Relaxed surfaces of Y9LuCo8Al6 (Pm)

Miller indices refer to the conventional cell with roughly a = 7.5 Å, b = 4.6 Å, c = 13.4 Å, beta = 90.1°. A slab's termination, or an adsorbate's site, needn't be the most stable one. Unless it was free, the lattice is the bulk crystal's, which may come from another functional.

A (001) slab (6 Al, 8 Co, 1 Lu and 9 Y atoms, net moment 0.4 μB), relaxed in r2SCAN with the first 9 atoms held:
24
Lattice="4.6302 0 0 0 7.5425 0 0 0 27.4699" pbc="T T F"
Al 2.315 1.315 11.353
Co 2.315 6.346 11.723
Co 0 0.993 12.573
Al 0 6.071 13.005
Y 2.315 3.974 13.461
Y 2.315 0.193 14.176
Al 0 2.299 14.617
Co 0 4.756 15.063
Co 2.315 2.592 15.895
Y 0 2.824 7.609
Y 2.315 7.219 7.718
Co 0 5.216 8.633
Co 2.315 2.458 9.213
Al 2.315 4.948 9.574
Y 0 7.265 10.162
Y 0 3.452 10.941
Al 2.315 5.076 16.259
Y 0 7.191 16.64
Lu 0 3.501 17.372
Al 2.315 1.207 18.012
Co 2.315 6.269 18.358
Co 0 1.597 19.054
Y 2.315 3.586 19.745
Y 0 6.533 19.92

A (001) slab (12 Al, 16 Co, 2 Lu and 18 Y atoms, net moment 0.9 μB), relaxed in r2SCAN with the first 18 atoms held:
48
Lattice="7.5425 0 0 0 9.2603 0 0 0 28.7216" pbc="T T F"
Co 0.993 0 12.573
Co 0.993 4.63 12.573
Al 6.071 0 13.005
Al 6.071 4.63 13.005
Y 3.974 2.315 13.461
Y 3.974 6.945 13.461
Y 0.193 2.315 14.176
Y 0.193 6.945 14.176
Al 2.299 0 14.617
Al 2.299 4.63 14.617
Co 4.756 0 15.063
Co 4.756 4.63 15.063
Co 2.592 2.315 15.895
Co 2.592 6.945 15.895
Al 5.052 2.315 16.322
Al 5.052 6.945 16.322
Y 7.275 0 16.591
Y 7.275 4.63 16.591
Y 6.235 2.315 7.414
Y 2.453 0.511 7.986
Y 2.453 4.119 7.986
Co 4.752 0.074 8.729
Co 4.752 4.557 8.729
Co 0.826 2.315 8.962
Co 2.68 6.945 9.374
Al 5.084 6.945 9.543
Al 4.672 2.315 9.841
Y 7.095 0.046 10.065
Y 7.095 4.584 10.065
Y 3.489 4.762 11.111
Y 3.489 9.129 11.111
Al 1.388 2.315 11.333
Al 1.254 6.945 11.35
Co 6.367 2.315 11.739
Co 6.321 6.945 11.748
Lu 3.267 0.041 17.393
Lu 3.267 4.589 17.393
Al 1.193 2.315 17.941
Al 1.244 6.945 17.896
Co 6.288 6.945 18.482
Co 4.061 2.315 18.607
Co 1.171 4.722 19.125
Co 1.171 9.169 19.125
Y 6.039 0.541 19.598
Y 6.039 4.089 19.598
Y 3.692 6.945 19.699
Y 2.257 2.315 20.583
Y 0.335 6.945 20.688

A (102) slab (18 Al, 24 Co, 3 Lu and 27 Y atoms, net moment 0.8 μB), relaxed in r2SCAN with the first 24 atoms held:
72
Lattice="4.6302 0 0 0 20.1725 0 0 0 28.9951" pbc="T T F"
Y 0 8.037 12.668
Y 0 17.839 12.801
Y 0 1.266 12.943
Y 2.315 3.402 12.862
Al 0 11.266 12.902
Y 2.315 13.287 13.153
Co 2.315 6.309 13.389
Co 2.315 16.213 13.435
Co 2.315 10.635 14.052
Co 2.315 0.504 14.204
Y 0 5.1 14.191
Al 0 15.155 14.209
Al 2.315 8.274 14.845
Al 2.315 18.335 14.829
Co 0 12.804 14.87
Co 0 2.613 15.149
Co 0 7.463 15.354
Co 0 17.282 15.526
Lu 0 10.17 15.641
Y 0 0.017 16.033
Al 2.315 2.235 15.953
Al 2.315 12.187 16.007
Y 2.315 15.618 16.19
Y 2.315 5.408 16.327
Y 0 11.571 7.604
Y 0 2.639 7.837
Y 0 15.028 7.77
Al 0 5.687 8.027
Y 2.315 7.809 8.146
Y 2.315 17.552 8.152
Co 2.315 0.783 8.469
Co 2.315 10.505 8.751
Y 0 19.629 8.872
Co 2.315 5.016 9.016
Co 2.315 15.083 9.242
Al 0 9.412 9.372
Al 2.315 12.728 9.645
Co 0 16.996 9.773
Al 2.315 2.696 9.901
Co 0 7.125 9.921
Co 0 1.75 10.304
Co 0 11.668 10.399
Lu 0 4.515 10.689
Al 2.315 6.54 10.974
Y 0 14.56 11.015
Al 2.315 16.705 11.023
Y 2.315 19.971 11.151
Y 2.315 10.027 11.259
Y 0 13.435 17.627
Y 0 3.292 17.821
Y 2.315 9.127 17.788
Al 0 16.875 17.948
Y 0 6.92 17.99
Y 2.315 18.94 18.06
Co 2.315 1.641 18.456
Co 2.315 11.889 18.583
Co 2.315 16.366 19.035
Al 0 0.557 19.131
Co 2.315 6.171 19.341
Al 2.315 14.09 19.544
Y 0 10.52 19.684
Al 2.315 3.765 19.861
Co 0 18.406 19.904
Co 0 7.966 20.265
Co 0 13.045 20.314
Co 0 2.644 20.422
Lu 0 15.652 20.674
Al 2.315 8.194 20.774
Al 2.315 17.903 20.84
Y 2.315 0.881 21.048
Y 0 5.587 21.063
Y 2.315 12.166 21.618

A (10-2) slab (18 Al, 24 Co, 3 Lu and 27 Y atoms, net moment 1.3 μB), relaxed in r2SCAN with the first 24 atoms held:
72
Lattice="4.6302 0 0 0 20.2105 0 0 0 29.0483" pbc="T T F"
Y 0 3.685 12.659
Lu 0 14.173 12.771
Al 0 0.443 12.88
Y 0 10.562 12.912
Y 2.315 8.406 12.97
Y 2.315 18.632 13.109
Co 2.315 5.445 13.355
Co 2.315 15.697 13.418
Co 2.315 1.089 14.02
Co 2.315 11.218 14.207
Al 0 16.765 14.178
Y 0 6.609 14.259
Al 2.315 13.574 14.731
Co 0 19.099 14.839
Al 2.315 3.507 14.871
Co 0 9.132 15.125
Co 0 4.261 15.34
Co 0 14.631 15.476
Y 0 1.529 15.709
Al 2.315 9.544 15.989
Y 0 11.733 16.007
Al 2.315 19.668 15.965
Y 2.315 16.28 16.155
Y 2.315 6.441 16.389
Lu 0 0.198 7.622
Y 0 16.984 7.79
Y 0 9.143 7.871
Al 0 6.082 8.03
Y 2.315 3.939 8.102
Y 2.315 14.426 8.143
Co 2.315 11.002 8.509
Co 2.315 1.235 8.696
Y 0 12.346 8.894
Co 2.315 6.744 9.007
Al 0 2.327 9.342
Co 2.315 16.85 9.259
Al 2.315 19.207 9.585
Co 0 14.947 9.801
Co 0 4.6 9.896
Al 2.315 9.096 9.956
Co 0 10.048 10.304
Co 0 0.061 10.358
Y 0 7.212 10.784
Al 2.315 5.129 10.942
Al 2.315 15.237 11.03
Y 0 17.379 11.012
Y 2.315 1.683 11.217
Y 2.315 12.049 11.18
Y 0 18.459 17.609
Y 2.315 2.678 17.841
Lu 0 8.54 17.758
Al 0 15.042 17.929
Y 0 4.892 17.964
Y 2.315 12.96 18.017
Co 2.315 10.067 18.428
Co 2.315 20.059 18.538
Co 2.315 15.547 19.005
Al 0 11.17 19.094
Co 2.315 5.493 19.351
Al 2.315 17.844 19.511
Y 0 1.211 19.678
Al 2.315 7.92 19.712
Co 0 13.482 19.855
Co 0 3.778 20.241
Co 0 9.055 20.341
Co 0 18.898 20.294
Al 2.315 3.515 20.824
Al 2.315 13.969 20.794
Y 0 16.269 20.763
Y 0 6.148 21.039
Y 2.315 10.798 21
Y 2.315 19.785 21.588

A (101) slab (12 Al, 16 Co, 2 Lu and 18 Y atoms, net moment 1.5 μB), relaxed in r2SCAN with the first 16 atoms held:
48
Lattice="4.6302 0 0 0 15.3833 0 0 0 28.3399" pbc="T T F"
Co 0 13.566 11.952
Y 2.315 11.305 12.2
Y 0 8.824 12.923
Co 2.315 7.08 12.991
Lu 0 0.647 13.105
Co 0 3.389 13.236
Al 0 5.827 13.378
Al 2.315 2.435 14.109
Y 0 12.18 14.231
Y 2.315 14.225 14.851
Al 2.315 8.63 15.001
Co 2.315 11.048 15.174
Co 0 7.408 15.317
Y 2.315 5.619 15.402
Y 0 3.286 16.18
Co 2.315 1.418 16.298
Y 0 7.058 7.249
Y 2.315 9.944 8.151
Al 2.315 5.081 8.471
Co 2.315 7.4 8.691
Co 0 3.981 8.83
Y 2.315 2.159 8.947
Co 0 8.806 9.426
Co 2.315 13.031 9.833
Y 0 14.931 9.807
Y 0 11.49 9.988
Y 0 6.363 10.363
Al 2.315 8.501 10.817
Al 0 2.594 10.879
Co 2.315 1.635 11.717
Y 2.315 4.411 11.813
Al 2.315 14.505 11.785
Y 0 10.021 16.735
Co 0 12.653 16.716
Y 0 15.263 16.897
Al 0 6.191 17.42
Al 2.315 12.326 17.364
Y 2.315 8.057 18.109
Al 2.315 3.009 18.164
Co 2.315 5.368 18.339
Co 0 1.86 18.506
Co 2.315 10.58 19.235
Y 2.315 0.409 19.368
Y 0 12.405 19.392
Lu 0 4.232 19.688
Co 0 6.947 19.666
Al 0 9.318 19.847
Al 2.315 6.478 20.51
